Relaxed surfaces of Sc2Bi (P4/nmm)

Miller indices refer to the conventional cell with roughly a = 4.3 Å, c = 8.0 Å. A slab's termination, or an adsorbate's site, needn't be the most stable one. Unless it was free, the lattice is the bulk crystal's, which may come from another functional.

A (001) slab (4 Bi and 8 Sc atoms, net moment 2.5 μB), relaxed in r2SCAN+rVV10:
12
Lattice="4.2752 0 0 0 4.2752 0 0 0 28.2657" pbc="T T F"
Sc 1.069 1.069 7.648
Bi 3.206 3.206 7.767
Sc 3.206 1.069 10.129
Sc 1.069 3.206 10.129
Bi 1.069 1.069 12.408
Sc 3.206 3.206 12.868
Sc 1.069 1.069 15.398
Bi 3.206 3.206 15.858
Sc 3.206 1.069 18.136
Sc 1.069 3.206 18.136
Bi 1.069 1.069 20.499
Sc 3.206 3.206 20.618
